Relaxed structures: Fm-3m LiBr(100) on Fm-3m MgS(100)

9 cells of LiBr(100) on 10 of MgS(100), with [01-1] along [01-2]; the film is strained by +0.4% and +0.4% in the plane and +0.0% along its normal. The learned potential PET-MAD placed the film on the substrate, for up to three pairs of terminations. DFT then relaxed up to 6 Å on each side of the interface, with the rest of the substrate held and the rest of the film rigid, and the same atoms of each slab alone.

The interface (63 Br, 63 Li, 70 Mg and 70 S atoms), relaxed in r2SCAN+rVV10:
266
Lattice="3.6629 10.9889 0 -10.9889 3.6629 0 0 0 50.4" pbc="T T F"
S -1.833 1.828 7.638
S -9.159 5.491 7.638
S -5.496 5.491 7.638
S -1.833 5.491 7.638
S 1.83 5.491 7.638
S -5.496 9.153 7.638
S -1.833 9.154 7.638
S 1.83 9.153 7.638
S -5.496 12.816 7.638
S -1.833 12.816 7.638
Mg -7.329 3.662 7.821
Mg -3.666 3.662 7.821
Mg -0.003 3.662 7.821
Mg -7.329 7.325 7.821
Mg -3.666 7.325 7.821
Mg -0.003 7.325 7.821
Mg -7.329 10.988 7.821
Mg -3.666 10.988 7.821
Mg -0.003 10.988 7.821
Mg 3.66 10.988 7.821
Mg -5.495 1.831 10.249
Mg -1.832 1.831 10.249
Mg -9.158 5.494 10.249
Mg -5.495 5.494 10.249
Mg -1.832 5.494 10.249
Mg 1.831 5.493 10.249
Mg -5.495 9.156 10.249
Mg -1.832 9.156 10.249
Mg 1.831 9.156 10.249
Mg -5.495 12.819 10.249
S -7.327 3.66 10.329
S -3.664 3.66 10.329
S -0.001 3.66 10.329
S -7.327 7.323 10.329
S -3.664 7.323 10.329
S -0.001 7.323 10.329
S -7.327 10.986 10.329
S -3.664 10.986 10.329
S -0.001 10.986 10.329
S 3.662 10.986 10.329
Mg 0 0 12.893
S -5.494 1.832 12.893
S -1.831 1.831 12.893
Mg -7.326 3.663 12.893
Mg -3.663 3.663 12.893
Mg 0 3.663 12.893
S -9.157 5.494 12.893
S -5.494 5.494 12.893
S -1.832 5.494 12.893
S 1.831 5.494 12.893
Mg -7.326 7.326 12.893
Mg -3.663 7.326 12.893
Mg 0 7.326 12.893
S -5.494 9.157 12.893
S -1.831 9.157 12.893
S 1.831 9.157 12.893
Mg -7.326 10.989 12.893
Mg -3.663 10.989 12.893
Mg 0 10.989 12.893
S -5.494 12.82 12.893
S 0 0 15.483
Mg -5.494 1.831 15.483
Mg -1.831 1.831 15.483
S -7.326 3.663 15.483
S -3.663 3.663 15.483
S 0 3.663 15.483
Mg -9.157 5.494 15.483
Mg -5.494 5.494 15.483
Mg -1.832 5.494 15.483
Mg 1.832 5.494 15.483
S -7.326 7.326 15.483
S -3.663 7.326 15.483
S 0 7.326 15.483
Mg -5.494 9.157 15.483
Mg -1.831 9.157 15.483
Mg 1.831 9.157 15.483
S -7.326 10.989 15.483
S -3.663 10.989 15.483
S 0 10.989 15.483
Mg -5.494 12.82 15.483
Mg 0 0 18.073
S -5.494 1.831 18.073
S -1.831 1.831 18.073
Mg -7.326 3.663 18.073
Mg -3.663 3.663 18.073
Mg 0 3.663 18.073
S -9.157 5.494 18.073
S -5.494 5.494 18.073
S -1.832 5.494 18.073
S 1.832 5.494 18.073
Mg -7.326 7.326 18.073
Mg -3.663 7.326 18.073
Mg 0 7.326 18.073
S -5.494 9.157 18.073
S -1.831 9.157 18.073
S 1.831 9.157 18.073
Mg -7.326 10.989 18.073
Mg -3.663 10.989 18.073
Mg 0 10.989 18.073
S -5.494 12.82 18.073
S -7.307 7.311 20.633
S -0.013 7.314 20.626
S -7.35 10.999 20.594
Mg -5.514 1.848 20.704
Mg -1.837 1.818 20.704
S -0.012 3.642 20.667
S -7.298 3.685 20.692
S -3.655 3.659 20.725
Mg -9.152 5.48 20.701
Mg -5.472 5.504 20.704
Mg -1.822 5.47 20.684
S -3.638 7.306 20.662
Mg -9.151 9.133 20.68
Mg -5.477 9.171 20.674
Mg -1.849 9.175 20.701
Mg 1.809 9.165 20.666
S -3.653 11.012 20.667
S -0.015 11.006 20.686
S 3.631 10.994 20.675
Mg -5.494 12.841 20.685
Mg -7.325 10.972 23.045
Mg -0.004 7.283 23.097
Mg -7.293 7.359 23.139
Mg 0.072 3.615 23.206
Mg -3.629 7.397 23.193
S -5.502 9.192 23.213
Mg -0.081 10.986 23.229
S -5.556 12.836 23.214
Mg -7.368 3.702 23.282
Mg -3.651 3.669 23.297
S -9.132 5.498 23.283
S -9.122 9.136 23.257
S 1.76 9.09 23.301
S -1.846 9.161 23.291
Mg -3.742 11.023 23.267
Mg -7.32 14.616 23.252
S -1.847 1.772 23.394
S -5.539 1.885 23.386
S -1.745 5.452 23.379
S -5.413 5.586 23.394
Li 1.354 9.113 25.686
Li -1.919 1.562 25.906
Li -5.739 2.057 25.893
Li -1.491 5.197 25.857
Li -5.124 5.867 25.938
Br 3.394 10.419 26.146
Br -4.191 11.452 26.107
Br 0.202 3.185 26.239
Br -3.546 3.639 26.229
Br -7.16 4.244 26.211
Br -0.376 10.895 26.221
Br -2.733 7.264 26.386
Br -6.304 8.172 26.463
Br 1.585 6.812 26.553
Li -2.6 9.672 26.628
Li -9.492 4.645 26.712
Li -8.716 8.116 26.726
Li -6.625 10.684 26.672
Li -2.319 7.335 29.13
Li -5.871 8.456 29.115
Br -2.086 1.387 29.151
Br -5.797 2.395 29.168
Br -9.446 3.827 29.215
Li -3.413 3.751 29.161
Li -6.999 4.789 29.236
Br -1.028 5.078 29.199
Br -4.744 6.076 29.235
Li 1.354 6.399 29.197
Br -8.435 7.473 29.236
Br -3.346 9.766 29.211
Li 2.728 9.935 29.243
Br -6.92 11.15 29.164
Li -4.497 12.232 29.229
Li 0.151 2.737 29.347
Br 0.307 8.76 29.293
Li -0.798 11.097 29.308
Li -2.171 1.326 31.927
Li -5.834 2.547 31.927
Br 0.271 2.547 31.927
Li -9.497 3.768 31.927
Br -3.392 3.768 31.927
Br -7.055 4.989 31.927
Li -0.95 4.989 31.927
Li -4.613 6.21 31.927
Br 1.492 6.21 31.927
Li -8.276 7.431 31.927
Br -2.171 7.431 31.927
Br -5.834 8.652 31.927
Li 0.271 8.652 31.927
Li -3.392 9.873 31.927
Br 2.713 9.873 31.927
Li -7.055 11.094 31.927
Br -0.95 11.094 31.927
Br -4.613 12.315 31.927
Br -2.171 1.326 34.648
Br -5.834 2.547 34.648
Li 0.271 2.547 34.648
Br -9.497 3.768 34.648
Li -3.392 3.768 34.648
Li -7.055 4.989 34.648
Br -0.95 4.989 34.648
Br -4.613 6.21 34.648
Li 1.492 6.21 34.648
Br -8.276 7.431 34.648
Li -2.171 7.431 34.648
Li -5.834 8.652 34.648
Br 0.271 8.652 34.648
Br -3.392 9.873 34.648
Li 2.713 9.873 34.648
Br -7.055 11.094 34.648
Li -0.95 11.094 34.648
Li -4.613 12.315 34.648
Li -2.171 1.326 37.369
Li -5.834 2.547 37.369
Br 0.271 2.547 37.369
Li -9.497 3.768 37.369
Br -3.392 3.768 37.369
Br -7.055 4.989 37.369
Li -0.95 4.989 37.369
Li -4.613 6.21 37.369
Br 1.492 6.21 37.369
Li -8.276 7.431 37.369
Br -2.171 7.431 37.369
Br -5.834 8.652 37.369
Li 0.271 8.652 37.369
Li -3.392 9.873 37.369
Br 2.713 9.873 37.369
Li -7.055 11.094 37.369
Br -0.95 11.094 37.369
Br -4.613 12.315 37.369
Br -2.17 1.325 40.046
Br -5.833 2.546 40.046
Br -9.496 3.767 40.046
Br -0.949 4.988 40.046
Br -4.612 6.209 40.046
Br -8.275 7.43 40.046
Br 0.272 8.651 40.046
Br -3.391 9.872 40.046
Br -7.054 11.093 40.046
Li 0.284 2.557 40.13
Li -3.379 3.778 40.13
Li -7.042 4.999 40.13
Li 1.505 6.22 40.13
Li -2.158 7.441 40.13
Li -5.821 8.662 40.13
Li 2.726 9.883 40.13
Li -0.937 11.104 40.13
Li -4.6 12.325 40.13
Li -2.17 1.331 42.606
Li -5.833 2.552 42.606
Li -9.496 3.773 42.606
Li -0.949 4.994 42.606
Li -4.612 6.215 42.606
Li -8.275 7.436 42.606
Li 0.272 8.657 42.606
Li -3.391 9.878 42.606
Li -7.054 11.099 42.606
Br 0.271 2.547 42.838
Br -3.392 3.768 42.838
Br -7.055 4.989 42.838
Br 1.492 6.21 42.838
Br -2.171 7.431 42.838
Br -5.834 8.652 42.838
Br 2.712 9.873 42.838
Br -0.95 11.094 42.838
Br -4.613 12.315 42.838

The strained slab of Fm-3m LiBr(100) alone (63 Br and 63 Li atoms), relaxed in r2SCAN+rVV10:
126
Lattice="3.6629 10.9889 0 -10.9889 3.6629 0 0 0 30.24" pbc="T T F"
Br 0.263 2.526 6.931
Br -3.401 3.747 6.93
Br -7.064 4.971 6.927
Br 1.483 6.191 6.93
Br -2.184 7.407 6.931
Br -5.844 8.634 6.938
Br 2.697 9.856 6.929
Br -0.967 11.075 6.932
Br -4.635 12.296 6.931
Li -2.181 1.312 7.171
Li -5.841 2.536 7.168
Li -9.508 3.763 7.167
Li -0.949 4.984 7.168
Li -4.621 6.19 7.169
Li -8.279 7.422 7.167
Li 0.271 8.629 7.172
Li -3.39 9.86 7.169
Li -7.041 11.095 7.167
Li 0.26 2.539 9.626
Li -3.401 3.754 9.628
Li -7.07 4.974 9.632
Li 1.487 6.198 9.63
Li -2.194 7.413 9.63
Li -5.847 8.641 9.624
Li 2.7 9.858 9.626
Li -0.958 11.078 9.632
Li -4.622 12.304 9.63
Br -2.185 1.306 9.725
Br -5.848 2.533 9.724
Br -9.509 3.75 9.724
Br -0.964 4.968 9.724
Br -4.626 6.191 9.725
Br -8.29 7.415 9.724
Br 0.26 8.63 9.725
Br -3.402 9.856 9.725
Br -7.064 11.077 9.725
Li -2.183 1.308 12.402
Li -5.846 2.529 12.402
Br 0.259 2.529 12.402
Li -9.509 3.75 12.402
Br -3.404 3.75 12.402
Br -7.067 4.971 12.402
Li -0.962 4.971 12.402
Li -4.625 6.192 12.402
Br 1.48 6.192 12.402
Li -8.288 7.413 12.402
Br -2.183 7.413 12.402
Br -5.846 8.634 12.402
Li 0.259 8.634 12.402
Li -3.404 9.855 12.402
Br 2.701 9.855 12.402
Li -7.067 11.076 12.402
Br -0.962 11.076 12.402
Br -4.625 12.297 12.402
Br -2.183 1.308 15.123
Br -5.846 2.529 15.123
Li 0.259 2.529 15.123
Br -9.509 3.75 15.123
Li -3.404 3.75 15.123
Li -7.067 4.971 15.123
Br -0.962 4.971 15.123
Br -4.625 6.192 15.123
Li 1.48 6.192 15.123
Br -8.288 7.413 15.123
Li -2.183 7.413 15.123
Li -5.846 8.634 15.123
Br 0.259 8.634 15.123
Br -3.404 9.855 15.123
Li 2.701 9.855 15.123
Br -7.067 11.076 15.123
Li -0.962 11.076 15.123
Li -4.625 12.297 15.123
Li -2.183 1.308 17.844
Li -5.846 2.529 17.844
Br 0.259 2.529 17.844
Li -9.509 3.75 17.844
Br -3.404 3.75 17.844
Br -7.067 4.971 17.844
Li -0.962 4.971 17.844
Li -4.625 6.192 17.844
Br 1.48 6.192 17.844
Li -8.288 7.413 17.844
Br -2.183 7.413 17.844
Br -5.846 8.634 17.844
Li 0.259 8.634 17.844
Li -3.404 9.855 17.844
Br 2.701 9.855 17.844
Li -7.067 11.076 17.844
Br -0.962 11.076 17.844
Br -4.625 12.297 17.844
Br -2.182 1.306 20.521
Br -5.845 2.527 20.521
Br -9.508 3.748 20.521
Br -0.961 4.969 20.521
Br -4.624 6.19 20.521
Br -8.287 7.411 20.521
Br 0.26 8.632 20.521
Br -3.403 9.853 20.521
Br -7.066 11.074 20.521
Li 0.272 2.538 20.605
Li -3.391 3.759 20.605
Li -7.054 4.98 20.605
Li 1.493 6.201 20.605
Li -2.17 7.422 20.605
Li -5.833 8.643 20.605
Li 2.714 9.864 20.605
Li -0.949 11.085 20.605
Li -4.612 12.306 20.605
Li -2.182 1.312 23.081
Li -5.845 2.533 23.081
Li -9.508 3.754 23.081
Li -0.961 4.975 23.081
Li -4.624 6.196 23.081
Li -8.287 7.417 23.081
Li 0.26 8.638 23.081
Li -3.403 9.859 23.081
Li -7.066 11.08 23.081
Br 0.259 2.528 23.313
Br -3.404 3.749 23.313
Br -7.067 4.97 23.313
Br 1.48 6.191 23.313
Br -2.183 7.412 23.313
Br -5.846 8.633 23.313
Br 2.701 9.854 23.313
Br -0.962 11.075 23.313
Br -4.625 12.296 23.313
